Relaxed structures from a DFT study of C on Si's site near the interface of SiO2 on the polar faces of 4H-SiC

They can include metastable forms and reference structures, such as a clean host or a free molecule. Learned potentials proposed many of the starting structures, and made any amorphous part.

A periodic cell (C92H8O63Si119, charge -1, net moment 1 μB), relaxed in r2SCAN:
282
Lattice="11.0972 0 0 -0.4268 11.089 0 -0.8096 0.6209 25.9901" pbc="T T T"
C 4.05 4.643 0.516
C 3.154 7.636 0.644
C 7.948 1.054 0.733
C 4.921 1.641 0.653
C 0.959 5.314 0.747
C 6.152 6.875 0.719
C 8.263 9.04 0.706
C 10.836 0.123 0.767
C 1.87 2.382 0.782
C 10.002 3.068 0.781
C 7.023 3.901 0.783
C 9.173 6.081 0.828
C 0.167 8.302 0.817
C 5.286 9.824 0.777
C 2.3 10.568 0.77
Si 3.613 2.901 1.248
Si 2.742 5.862 1.187
Si 5.732 5.14 1.309
Si 4.865 8.098 1.347
Si 7.014 10.332 1.276
Si 1.438 0.658 1.409
Si 6.587 2.185 1.357
Si 0.591 3.587 1.397
Si 8.727 4.331 1.399
Si 7.853 7.34 1.378
Si 1.875 8.83 1.369
Si 9.965 9.515 1.396
Si 4.019 11.049 1.371
Si 9.619 1.38 1.498
Si -0.24 6.602 1.462
C 2.744 5.848 3.134
C 6.583 2.161 3.238
C 3.608 2.899 3.172
C 5.725 5.123 3.205
C 4.865 8.083 3.225
C 7.012 10.323 3.175
C 4.017 11.042 3.244
C 1.444 0.655 3.293
C 9.591 1.411 3.317
C 0.607 3.619 3.271
C 8.727 4.373 3.266
C -0.237 6.596 3.317
C 7.884 7.344 3.265
C 1.879 8.817 3.26
C 9.968 9.55 3.264
Si 5.302 3.393 3.848
Si 2.33 4.129 3.828
Si 4.444 6.351 3.831
Si 6.585 8.595 3.846
Si 6.158 0.436 3.87
Si 3.16 1.172 3.868
Si 0.186 1.9 3.931
Si 8.29 2.645 3.9
Si 10.435 4.859 3.903
Si 7.442 5.618 3.866
Si 1.492 7.075 3.868
Si 3.588 9.315 3.876
Si 0.553 10.011 3.94
Si 8.69 10.786 3.943
Si 9.594 7.869 3.95
C 5.299 3.394 5.746
C 2.335 4.121 5.737
C 4.457 6.35 5.732
C 6.583 8.593 5.739
C 8.598 10.871 5.726
C 6.114 0.435 5.757
C 3.126 1.145 5.766
C 0.171 1.901 5.798
C 8.276 2.684 5.774
C 10.44 4.865 5.777
C 7.468 5.655 5.753
C 1.51 7.057 5.758
C 3.59 9.305 5.766
C 9.691 7.958 5.874
C 0.478 9.919 5.877
Si 1.406 0.626 6.41
Si 9.533 1.38 6.358
Si 6.576 2.146 6.368
Si 3.593 2.879 6.383
Si 0.628 3.624 6.38
Si 8.723 4.388 6.374
Si 5.743 5.131 6.359
Si 2.772 5.834 6.384
Si -0.197 6.592 6.391
Si 7.906 7.407 6.37
Si 4.887 8.078 6.369
Si 1.895 8.778 6.408
Si 7.023 10.322 6.367
Si 4.008 11.029 6.39
C 10.321 9.238 6.556
C 10.071 9.478 8.099
C 9.573 1.39 8.244
C 5.736 5.113 8.244
C 7.873 7.334 8.238
C 1.479 0.66 8.291
C 6.581 2.129 8.257
C 3.613 2.878 8.285
C 0.648 3.619 8.259
C 8.736 4.36 8.254
C 2.77 5.832 8.285
C -0.194 6.56 8.262
C 4.895 8.061 8.266
C 1.929 8.78 8.293
C 7.015 10.284 8.272
C 4.033 11.017 8.289
Si 10.042 3.095 8.839
Si 7 3.856 8.833
Si 9.174 6.112 8.824
Si 8.332 9.057 8.826
Si -0.671 11.231 8.831
Si 7.878 0.914 8.896
Si 4.886 1.646 8.931
Si 1.908 2.389 8.916
Si 4.043 4.601 8.913
Si 1.064 5.331 8.913
Si 6.176 6.835 8.881
Si 3.204 7.556 8.918
Si 0.217 8.283 8.881
Si 5.32 9.783 8.909
Si 2.335 10.512 8.911
C 10.059 3.087 10.707
C 6.992 3.845 10.689
C 9.172 6.113 10.675
C 7.881 0.92 10.815
C 1.912 2.399 10.827
C 4.047 4.601 10.826
C 1.062 5.332 10.826
C 6.177 6.827 10.784
C 3.204 7.558 10.827
C 0.205 8.286 10.785
C 8.323 9.047 10.753
C 5.319 9.777 10.821
C 2.335 10.515 10.803
C -0.665 11.247 10.755
C 4.886 1.644 10.867
Si 8.741 4.348 11.097
Si 1.471 0.66 11.389
Si 9.595 1.409 11.424
Si 6.613 2.158 11.443
Si 5.781 5.089 11.387
Si -0.247 6.555 11.393
Si 7.897 7.303 11.368
Si 1.905 8.79 11.414
Si 10.026 9.532 11.38
Si 7.037 10.273 11.415
Si 3.606 2.892 11.494
Si 0.61 3.611 11.453
Si 2.774 5.835 11.457
Si 4.912 8.056 11.46
Si 4.03 10.99 11.472
C 8.748 4.333 12.824
C 1.478 0.667 13.257
C 5.823 5.075 13.274
C -0.277 6.527 13.301
C 7.91 7.271 13.276
C 1.886 8.788 13.295
C 10.024 9.551 13.258
C 7.031 10.271 13.316
C 9.593 1.443 13.418
C 6.627 2.17 13.383
C 0.572 3.618 13.414
C 2.791 5.851 13.368
C 4.927 8.049 13.41
C 4.027 10.973 13.4
C 3.589 2.913 13.464
Si 7.645 5.435 13.794
Si 9.604 7.81 13.843
Si 8.364 2.871 13.875
Si 10.203 4.786 13.853
Si 4.561 6.293 13.925
Si 1.427 7.066 13.899
Si 0.623 10.037 13.88
Si 8.738 10.771 13.919
Si 6.178 0.42 13.956
Si 3.167 1.138 13.954
Si 0.229 1.865 13.986
Si 5.355 3.405 13.961
Si 2.253 4.186 14.045
Si 6.671 8.522 13.957
Si 3.563 9.21 14.031
C 8.727 4.401 15.149
H 1.267 7.141 15.347
O 9.545 7.945 15.479
O 0.674 10.203 15.533
O 6.069 0.425 15.578
O 2.959 1.019 15.59
O 5.515 3.615 15.599
O 4.795 6.158 15.561
O 6.994 8.563 15.596
O 8.741 10.519 15.558
O 0.428 1.649 15.654
O 2.002 4.468 15.669
O 3.333 8.939 15.656
Si 8.493 9.008 16.125
Si 1.533 0.537 16.216
H 8.707 4.441 16.235
Si 5.191 4.906 16.521
Si 6.218 0.747 17.138
H 10.389 1.73 17.085
Si 2.406 5.124 17.102
O 2.449 6.741 17.104
Si 3.081 8.24 17.111
O 7.442 1.785 17.318
O 3.888 4.561 17.418
O 4.879 1.457 17.736
O 6.282 5.276 17.652
O 8.76 8.961 17.696
O 4.541 8.176 17.792
O 1.229 11.499 17.821
O 6.074 10.408 17.869
O 10.009 1.522 17.952
O 2.088 9.096 18.067
O 1.508 4.578 18.335
Si 8.602 2.151 18.384
O 8.727 3.773 18.516
Si 5.58 9.065 18.637
O 8.955 6.482 18.695
Si 8.397 7.99 18.931
Si 1.481 10.323 18.936
O 6.784 8.066 19.039
Si 4.559 2.212 19.14
Si 5.888 5.034 19.247
O 2.998 2.603 19.292
O 5.498 3.477 19.41
Si 8.707 5.077 19.48
Si 1.886 3.706 19.663
H 4.836 5.928 19.72
O 0.067 10.024 19.651
O 8.153 1.455 19.777
O 4.859 9.546 19.987
O 7.231 5.232 20.131
O 0.53 2.997 20.201
O 2.512 10.667 20.161
O 4.979 1.155 20.279
O 9.053 8.59 20.266
O 9.805 4.87 20.641
Si 4.064 10.761 20.671
Si 10.091 9.697 20.817
O 2.431 4.659 20.886
Si 8.659 1.169 21.281
Si -0.516 3.604 21.298
O 9.244 10.987 21.304
O 9.52 2.477 21.724
O 1.043 6.703 21.762
O -0.232 9.031 22.074
O 7.339 0.941 22.209
Si 1.648 5.255 22.187
O 4.517 10.673 22.223
O 0.408 4.22 22.499
Si 0.19 7.646 22.77
Si 5.613 11.534 23.076
O 9.958 6.81 23.213
O 2.527 5.518 23.518
O 5.199 1.579 23.826
O 8.83 4.478 24.098
O 1.141 7.926 24.053
O 4.101 3.711 24.233
O 9.752 2.045 24.321
O 5.068 6.006 24.324
O 3.925 8.195 24.291
O 6.662 8.261 24.286
O 2.369 10.127 24.345
O 8.696 10.392 24.336
O 6.153 10.665 24.309
O -0.014 11.253 24.337
O 2.609 1.593 24.377
Si 9.579 5.895 24.49
Si 3.671 5.186 24.628
Si 4.063 2.214 24.764
Si 5.312 7.527 24.844
Si 2.429 8.575 24.79
Si 7.307 9.682 24.85
Si 1.482 11.331 24.922
Si 9.62 11.64 24.901
Si 8.788 3.14 25.051
O 7.43 2.163 25.32
O -0.104 5.693 25.301
O 8.534 6.781 25.365
H 0.974 2.999 25.677
H 6.246 4.51 25.679
H -0.659 8.871 25.712
H 4.432 10.452 25.676

A periodic cell (C92H8O63Si119, charge +1, net moment 1 μB), relaxed in r2SCAN:
282
Lattice="11.0972 0 0 -0.4268 11.089 0 -0.8096 0.6209 25.9901" pbc="T T T"
C 4.072 4.641 0.504
C 4.944 1.637 0.645
C 3.186 7.626 0.618
C 6.176 6.866 0.704
C 8.292 9.028 0.705
C 10.865 0.114 0.762
C 7.974 1.037 0.75
C 1.898 2.394 0.752
C 10.023 3.042 0.809
C 7.046 3.889 0.779
C 0.978 5.309 0.75
C 9.194 6.067 0.831
C 0.197 8.287 0.802
C 5.323 9.818 0.791
C 2.333 10.564 0.75
Si 3.639 2.905 1.225
Si 2.765 5.858 1.167
Si 6.607 2.174 1.344
Si 5.751 5.132 1.288
Si 4.89 8.085 1.324
Si 1.913 8.819 1.324
Si 7.053 10.319 1.28
Si 1.476 0.672 1.36
Si 0.615 3.582 1.39
Si 8.748 4.314 1.397
Si 7.869 7.325 1.361
Si 10.001 9.502 1.361
Si 4.048 11.046 1.353
Si 9.645 1.35 1.513
Si -0.222 6.597 1.458
C 2.755 5.848 3.128
C 1.487 0.687 3.241
C 6.607 2.149 3.236
C 3.634 2.907 3.159
C 5.742 5.116 3.195
C 4.888 8.07 3.213
C 1.925 8.804 3.213
C 7.06 10.303 3.217
C 4.053 11.038 3.238
C 0.623 3.617 3.272
C 8.745 4.351 3.273
C -0.229 6.597 3.329
C 7.895 7.33 3.259
C 10.034 9.529 3.252
C 9.612 1.359 3.368
Si 3.204 1.187 3.843
Si 5.324 3.39 3.837
Si 2.349 4.13 3.818
Si 4.455 6.341 3.819
Si 6.591 8.566 3.837
Si 0.654 10.041 3.844
Si 6.19 0.428 3.854
Si 0.224 1.898 3.92
Si 8.31 2.62 3.894
Si 10.448 4.856 3.899
Si 7.452 5.595 3.853
Si 1.506 7.082 3.851
Si 9.587 7.862 3.922
Si 3.62 9.309 3.852
Si 8.765 10.702 3.929
C 3.216 1.187 5.75
C 5.332 3.384 5.742
C 2.346 4.128 5.733
C 7.466 5.599 5.748
C 4.453 6.339 5.727
C 1.493 7.084 5.75
C 6.579 8.555 5.741
C 0.813 10.095 5.697
C 6.205 0.411 5.75
C 0.209 1.905 5.796
C 8.322 2.589 5.775
C 10.434 4.896 5.777
C 3.626 9.305 5.751
C 9.593 8.031 5.875
C 8.857 10.569 5.877
Si 1.506 0.7 6.403
Si 9.614 1.348 6.411
Si 6.599 2.135 6.382
Si 3.626 2.905 6.387
Si 0.638 3.651 6.384
Si 8.74 4.346 6.38
Si 5.734 5.114 6.364
Si 2.76 5.842 6.385
Si -0.217 6.635 6.399
Si 7.833 7.332 6.387
Si 4.874 8.055 6.377
Si 1.928 8.791 6.392
Si 6.997 10.244 6.418
Si 4.051 11.024 6.388
C 9.626 9.417 6.544
C 9.957 9.517 8.043
C 5.719 5.108 8.245
C 7.843 7.322 8.244
C 1.471 0.667 8.28
C 9.564 1.395 8.261
C 6.574 2.124 8.261
C 3.607 2.884 8.284
C 0.636 3.63 8.258
C 8.723 4.351 8.25
C 2.751 5.84 8.28
C -0.223 6.572 8.252
C 4.873 8.061 8.268
C 1.894 8.8 8.27
C 6.997 10.277 8.289
C 4.028 11.021 8.281
Si 6.983 3.854 8.846
Si 9.15 6.102 8.834
Si 0.172 8.296 8.842
Si -0.686 11.259 8.847
Si 7.86 0.921 8.924
Si 4.874 1.652 8.945
Si 1.9 2.403 8.928
Si 10.034 3.109 8.858
Si 4.024 4.606 8.925
Si 1.049 5.342 8.919
Si 6.14 6.821 8.903
Si 3.173 7.561 8.924
Si 8.247 9.03 8.895
Si 5.285 9.78 8.932
Si 2.323 10.524 8.912
C 10.042 3.091 10.713
C 6.973 3.846 10.693
C 9.148 6.113 10.675
C 0.166 8.309 10.743
C 7.865 0.921 10.823
C 1.895 2.408 10.827
C 4.026 4.608 10.828
C 1.04 5.344 10.821
C 6.152 6.828 10.791
C 3.178 7.567 10.822
C 8.292 9.044 10.777
C 5.298 9.781 10.827
C 2.319 10.524 10.793
C -0.683 11.252 10.751
C 4.869 1.649 10.869
Si 8.72 4.348 11.112
Si 1.458 0.669 11.396
Si 9.578 1.416 11.444
Si 5.759 5.088 11.403
Si -0.272 6.565 11.39
Si 7.87 7.292 11.393
Si 1.878 8.802 11.408
Si 10.003 9.541 11.391
Si 7.008 10.28 11.442
Si 6.593 2.163 11.461
Si 3.589 2.899 11.509
Si 0.593 3.621 11.466
Si 2.752 5.842 11.466
Si 4.886 8.058 11.476
Si 4.01 10.998 11.486
C 8.727 4.337 12.833
C 1.46 0.674 13.253
C 5.804 5.078 13.278
C -0.297 6.539 13.29
C 7.889 7.272 13.284
C 1.86 8.794 13.282
C 10.004 9.558 13.255
C 7.01 10.275 13.325
C 9.576 1.447 13.421
C 6.609 2.173 13.389
C 0.554 3.625 13.413
C 2.771 5.858 13.368
C 4.906 8.053 13.411
C 4.006 10.977 13.401
C 3.571 2.918 13.466
Si 7.625 5.436 13.809
Si 9.585 7.816 13.85
Si 8.347 2.876 13.889
Si 10.186 4.794 13.857
Si 4.542 6.296 13.937
Si 1.407 7.073 13.901
Si 0.604 10.044 13.884
Si 8.719 10.775 13.931
Si 6.156 0.424 13.973
Si 3.148 1.143 13.962
Si 0.215 1.871 13.994
Si 5.336 3.409 13.975
Si 6.65 8.525 13.972
Si 3.539 9.213 14.036
Si 2.235 4.194 14.056
C 8.713 4.409 15.157
H 1.24 7.151 15.347
O 9.53 7.951 15.478
O 0.655 10.211 15.529
O 6.05 0.428 15.586
O 2.942 1.02 15.59
O 5.502 3.622 15.604
O 4.784 6.162 15.563
O 6.981 8.565 15.601
O 3.305 8.934 15.648
O 8.727 10.52 15.561
O 0.419 1.656 15.651
O 1.978 4.477 15.669
Si 8.479 9.011 16.14
Si 1.518 0.541 16.228
H 8.694 4.45 16.243
Si 5.177 4.911 16.535
H 10.392 1.76 17.106
Si 2.386 5.129 17.11
O 2.431 6.745 17.094
Si 3.068 8.241 17.117
Si 6.213 0.746 17.152
O 7.439 1.784 17.315
O 3.868 4.563 17.415
O 4.873 1.451 17.747
O 6.269 5.281 17.659
O 8.751 8.96 17.705
O 4.535 8.18 17.78
O 1.215 11.502 17.826
O 6.074 10.402 17.867
O 10.003 1.522 17.959
O 2.081 9.105 18.065
O 1.49 4.576 18.338
Si 8.596 2.155 18.387
O 8.72 3.777 18.512
Si 5.571 9.062 18.637
O 8.949 6.483 18.699
Si 8.386 7.987 18.942
Si 1.472 10.325 18.943
O 6.773 8.061 19.041
Si 4.551 2.212 19.149
O 2.988 2.597 19.285
Si 5.881 5.037 19.259
O 5.486 3.48 19.411
Si 8.701 5.077 19.483
O 0.057 10.016 19.648
Si 1.877 3.697 19.662
H 4.829 5.931 19.731
O 8.148 1.459 19.78
O 4.845 9.546 19.983
O 7.227 5.229 20.138
O 0.523 2.991 20.207
O 2.501 10.668 20.169
O 4.969 1.159 20.294
O 9.039 8.592 20.278
O 9.8 4.869 20.644
Si 4.055 10.761 20.672
Si 10.085 9.696 20.816
O 2.431 4.65 20.884
Si 8.665 1.171 21.278
Si -0.521 3.604 21.299
O 9.251 10.992 21.311
O 9.514 2.48 21.738
O 1.052 6.703 21.757
O -0.235 9.033 22.077
O 7.351 0.928 22.216
Si 1.649 5.25 22.177
O 4.517 10.666 22.227
O 0.404 4.226 22.503
Si 0.198 7.646 22.756
Si 5.624 11.517 23.066
O 9.972 6.806 23.219
O 2.534 5.515 23.512
O 5.232 1.568 23.84
O 1.153 7.928 24.045
O 8.836 4.471 24.134
O 4.125 3.707 24.227
O 9.784 2.045 24.326
O 5.094 5.993 24.317
O 3.956 8.188 24.27
O 6.698 8.245 24.283
O 2.408 10.123 24.333
O 8.718 10.384 24.338
O 6.163 10.649 24.31
O 0.011 11.238 24.334
O 2.629 1.595 24.366
Si 9.596 5.891 24.487
Si 3.688 5.183 24.601
Si 4.086 2.209 24.745
Si 5.34 7.516 24.819
Si 2.457 8.565 24.754
Si 7.326 9.675 24.834
Si 1.514 11.324 24.894
Si 9.645 11.633 24.882
Si 8.811 3.123 25.062
O 7.467 2.129 25.344
O -0.092 5.682 25.311
O 8.558 6.779 25.376
H 1.004 3.04 25.647
H 6.271 4.499 25.674
H -0.639 8.842 25.697
H 4.496 10.453 25.688

A periodic cell (C92H8O63Si119, charge +1, net moment 1 μB), relaxed in r2SCAN:
282
Lattice="11.0972 0 0 -0.4268 11.089 0 -0.8096 0.6209 25.9901" pbc="T T T"
C 4.052 4.619 0.505
C 3.16 7.617 0.641
C 7.96 1.022 0.749
C 4.929 1.619 0.651
C 0.969 5.281 0.716
C 6.144 6.847 0.698
C 8.269 9.01 0.701
C 10.847 0.091 0.772
C 1.88 2.358 0.77
C 10.01 3.027 0.794
C 7.027 3.872 0.775
C 9.178 6.048 0.805
C 0.181 8.272 0.801
C 5.311 9.805 0.805
C 2.316 10.546 0.772
Si 3.621 2.882 1.231
Si 2.748 5.839 1.166
Si 6.592 2.158 1.345
Si 5.729 5.112 1.286
Si 7.841 7.3 1.335
Si 4.871 8.072 1.335
Si 7.045 10.306 1.288
Si 1.454 0.638 1.391
Si 0.602 3.561 1.378
Si 8.733 4.298 1.382
Si -0.227 6.564 1.416
Si 1.884 8.811 1.356
Si 9.976 9.476 1.364
Si 4.035 11.031 1.367
Si 9.633 1.341 1.505
C 2.744 5.834 3.126
C 6.594 2.133 3.237
C 3.613 2.881 3.166
C 5.718 5.093 3.191
C 7.857 7.295 3.216
C 4.868 8.064 3.224
C 7.058 10.295 3.232
C 1.458 0.642 3.286
C 0.619 3.595 3.26
C 8.732 4.335 3.26
C -0.22 6.547 3.269
C 1.879 8.806 3.267
C 9.992 9.483 3.253
C 4.039 11.023 3.251
C 9.607 1.357 3.354
Si 5.305 3.369 3.838
Si 2.339 4.116 3.817
Si 7.428 5.571 3.842
Si 4.443 6.329 3.819
Si 1.487 7.06 3.849
Si 6.587 8.553 3.836
Si 6.182 0.413 3.867
Si 3.183 1.16 3.856
Si 0.214 1.891 3.921
Si 8.298 2.61 3.884
Si 10.442 4.827 3.879
Si 9.567 7.763 3.851
Si 3.592 9.3 3.87
Si 0.56 10.011 3.912
Si 8.775 10.709 3.932
C 5.31 3.36 5.743
C 2.347 4.125 5.733
C 7.428 5.563 5.737
C 4.451 6.34 5.726
C 1.482 7.074 5.747
C 9.527 7.617 5.694
C 6.582 8.558 5.737
C 6.214 0.393 5.76
C 3.182 1.148 5.763
C 0.212 1.907 5.8
C 8.304 2.597 5.768
C 10.443 4.832 5.762
C 3.559 9.31 5.765
C 0.398 10.009 5.88
C 8.917 10.627 5.882
Si 1.476 0.698 6.43
Si 9.614 1.413 6.41
Si 6.589 2.124 6.384
Si 3.61 2.887 6.391
Si 0.651 3.639 6.386
Si 8.73 4.347 6.37
Si 5.717 5.098 6.361
Si 2.764 5.847 6.384
Si -0.209 6.561 6.373
Si 7.833 7.304 6.363
Si 4.861 8.068 6.373
Si 1.852 8.797 6.417
Si 7.064 10.245 6.423
Si 4.052 11.014 6.398
C 10.108 9.913 6.547
C 10.027 9.593 8.048
C 8.732 4.367 8.243
C 5.728 5.121 8.242
C -0.214 6.598 8.237
C 7.865 7.344 8.227
C 1.489 0.691 8.299
C 9.58 1.411 8.264
C 6.584 2.136 8.262
C 3.618 2.895 8.287
C 0.648 3.644 8.261
C 2.761 5.852 8.279
C 4.886 8.074 8.264
C 1.918 8.81 8.283
C 7.012 10.295 8.29
C 4.042 11.031 8.289
Si 6.993 3.869 8.843
Si 9.162 6.125 8.822
Si 0.204 8.33 8.844
Si 8.304 9.071 8.844
Si -0.222 0.23 8.902
Si 7.872 0.934 8.925
Si 4.887 1.663 8.949
Si 1.92 2.428 8.939
Si 10.043 3.133 8.861
Si 4.037 4.62 8.925
Si 1.058 5.365 8.918
Si 6.163 6.843 8.891
Si 3.194 7.572 8.924
Si 5.308 9.791 8.929
Si 2.344 10.537 8.924
C 10.055 3.11 10.715
C 6.986 3.862 10.69
C 9.163 6.13 10.665
C 0.182 8.326 10.744
C 8.319 9.065 10.75
C 7.881 0.939 10.825
C 1.911 2.427 10.835
C 4.04 4.624 10.828
C 1.053 5.361 10.819
C 6.168 6.845 10.782
C 3.193 7.582 10.822
C 5.315 9.795 10.825
C 2.334 10.54 10.802
C -0.665 11.282 10.78
C 4.883 1.664 10.872
Si 8.732 4.369 11.11
Si 1.48 0.69 11.412
Si 5.774 5.108 11.399
Si -0.26 6.583 11.386
Si 7.889 7.317 11.376
Si 1.893 8.816 11.41
Si 10.016 9.557 11.391
Si 7.03 10.292 11.432
Si 9.586 1.441 11.457
Si 6.608 2.179 11.462
Si 3.606 2.916 11.513
Si 0.605 3.64 11.468
Si 2.766 5.858 11.466
Si 4.903 8.073 11.472
Si 4.029 11.011 11.489
C 8.741 4.355 12.831
C 1.476 0.692 13.264
C 5.818 5.095 13.276
C -0.284 6.555 13.286
C 7.904 7.292 13.272
C 1.873 8.809 13.284
C 10.018 9.575 13.255
C 7.027 10.29 13.319
C 9.588 1.466 13.429
C 6.623 2.19 13.39
C 0.566 3.643 13.414
C 2.784 5.873 13.367
C 4.92 8.067 13.408
C 4.021 10.992 13.403
C 3.585 2.934 13.47
Si 7.638 5.457 13.803
Si 9.597 7.833 13.845
Si 8.358 2.897 13.892
Si 10.198 4.813 13.856
Si 4.556 6.312 13.935
Si 1.419 7.088 13.9
Si 0.617 10.059 13.887
Si 8.731 10.79 13.932
Si 6.173 0.438 13.969
Si 3.165 1.159 13.97
Si 0.228 1.889 14
Si 5.351 3.427 13.975
Si 6.664 8.541 13.964
Si 3.554 9.226 14.036
Si 2.248 4.21 14.056
C 8.724 4.432 15.155
H 1.249 7.163 15.345
O 9.541 7.963 15.474
O 0.666 10.225 15.531
O 6.062 0.438 15.582
O 2.955 1.034 15.598
O 5.515 3.638 15.604
O 4.793 6.175 15.562
O 6.992 8.576 15.594
O 3.315 8.945 15.648
O 8.737 10.531 15.561
O 0.431 1.673 15.656
O 1.987 4.489 15.668
Si 8.489 9.02 16.137
Si 1.528 0.555 16.231
H 8.705 4.475 16.241
Si 5.185 4.926 16.535
Si 6.221 0.75 17.15
H 10.4 1.77 17.117
Si 2.393 5.139 17.11
O 2.434 6.755 17.093
Si 3.072 8.251 17.116
O 7.446 1.788 17.314
O 3.876 4.576 17.414
O 4.881 1.454 17.747
O 6.275 5.294 17.662
O 8.758 8.964 17.702
O 4.537 8.186 17.781
O 1.217 11.512 17.829
O 6.082 10.405 17.86
O 10.008 1.526 17.966
O 2.081 9.114 18.062
O 1.496 4.584 18.336
Si 8.598 2.157 18.39
O 8.721 3.78 18.512
Si 5.577 9.068 18.634
O 8.952 6.485 18.695
Si 8.39 7.99 18.938
Si 1.472 10.331 18.944
O 6.777 8.065 19.037
Si 4.557 2.217 19.147
O 2.994 2.604 19.28
Si 5.885 5.044 19.26
O 5.493 3.486 19.406
Si 8.704 5.081 19.482
Si 1.88 3.701 19.658
H 4.831 5.935 19.734
O 0.06 10.023 19.654
O 8.145 1.459 19.781
O 4.853 9.557 19.979
O 7.231 5.236 20.139
O 0.526 2.993 20.2
O 2.504 10.673 20.167
O 4.97 1.166 20.296
O 9.042 8.592 20.274
O 9.803 4.869 20.64
Si 4.056 10.767 20.669
Si 10.084 9.697 20.818
O 2.43 4.652 20.883
Si 8.66 1.17 21.28
Si -0.52 3.602 21.293
O 9.245 10.99 21.315
O 9.516 2.478 21.734
O 1.054 6.706 21.759
O -0.242 9.029 22.08
O 7.346 0.932 22.221
Si 1.645 5.25 22.175
O 4.511 10.665 22.224
O 0.401 4.223 22.498
Si 0.187 7.639 22.757
Si 5.616 11.515 23.066
O 9.963 6.785 23.2
O 2.522 5.509 23.514
O 5.218 1.557 23.847
O 8.825 4.443 24.112
O 1.124 7.919 24.06
O 4.099 3.688 24.229
O 9.771 2.017 24.327
O 5.076 5.973 24.316
O 3.921 8.162 24.277
O 6.671 8.229 24.287
O 8.703 10.361 24.341
O 6.151 10.638 24.305
O -0.003 11.212 24.349
O 2.61 1.576 24.381
O 2.396 10.11 24.353
Si 9.591 5.861 24.463
Si 3.67 5.165 24.603
Si 4.068 2.192 24.752
Si 5.31 7.498 24.818
Si 2.429 8.552 24.772
Si 7.306 9.658 24.832
Si 1.497 11.307 24.914
Si 9.63 11.608 24.89
Si 8.798 3.102 25.051
O 7.451 2.111 25.341
O -0.093 5.636 25.28
O 8.555 6.753 25.35
H 0.987 2.977 25.664
H 6.247 4.479 25.67
H -0.634 8.854 25.695
H 4.489 10.446 25.701
